Relaxed crystal structures

NpAu2Si2 (I4/mmm), relaxed in r2SCAN:
{"group": "I4/mmm", "cell": {"a": 4.282, "c": 10.265}, "sites": [["Np", "2a", 0, 0, 0], ["Au", "4d", 0, 0.5, 0.25], ["Si", "4e", 0, 0, 0.3874]]}

LuMn2Si2 (I4/mmm), relaxed in PBE:
{"group": "I4/mmm", "cell": {"a": 3.841, "c": 10.289}, "sites": [["Lu", "2a", 0, 0, 0], ["Mn", "4d", 0, 0.5, 0.25], ["Si", "4e", 0, 0, 0.3824]]}

Ti2MnSi2 (C2/m), relaxed in r2SCAN:
{"group": "C2/m", "cell": {"a": 9.884, "b": 3.614, "c": 9.115, "beta": 117.93}, "sites": [["Ti", "4i", -0.0033, 0, 0.3258], ["Ti", "4i", 0.1891, 0, 0.1056], ["Mn", "4i", 0.2885, 0, 0.6328], ["Si", "4i", 0.3672, 0, 0.4249], ["Si", "4i", 0.4758, 0, 0.115]]}

MnRh2Si2 (Pnma), relaxed in r2SCAN:
{"group": "Pnma", "cell": {"a": 6.722, "b": 5.366, "c": 7.846}, "sites": [["Rh", "8d", 0.2603, 0, 0.1217], ["Mn", "4c", 0.9244, 0.25, 0.124], ["Si", "4c", 0.5565, 0.25, 0.08], ["Si", "4c", 0.5995, 0.25, 0.6502]]}

UMn2Si2 (I4/mmm), relaxed in r2SCAN:
{"group": "I4/mmm", "cell": {"a": 3.973, "c": 10.552}, "sites": [["U", "2a", 0, 0, 0], ["Mn", "4d", 0, 0.5, 0.25], ["Si", "4e", 0, 0, 0.3859]]}

Ti2MnSi2 (Immm), relaxed in r2SCAN:
{"group": "Immm", "cell": {"a": 7.468, "b": 5.214, "c": 3.721}, "sites": [["Mn", "2a", 0, 0, 0], ["Ti", "4f", 0.2032, 0.5, 0], ["Si", "4h", 0, 0.2771, 0.5]]}

Ti2MnSi2 (P4/mbm), relaxed in PBE:
{"group": "P4/mbm", "cell": {"a": 6.178, "c": 3.722}, "sites": [["Mn", "2a", 0, 0, 0], ["Ti", "4h", 0.1689, 0.6689, 0.5], ["Si", "4g", 0.363, 0.863, 0]]}
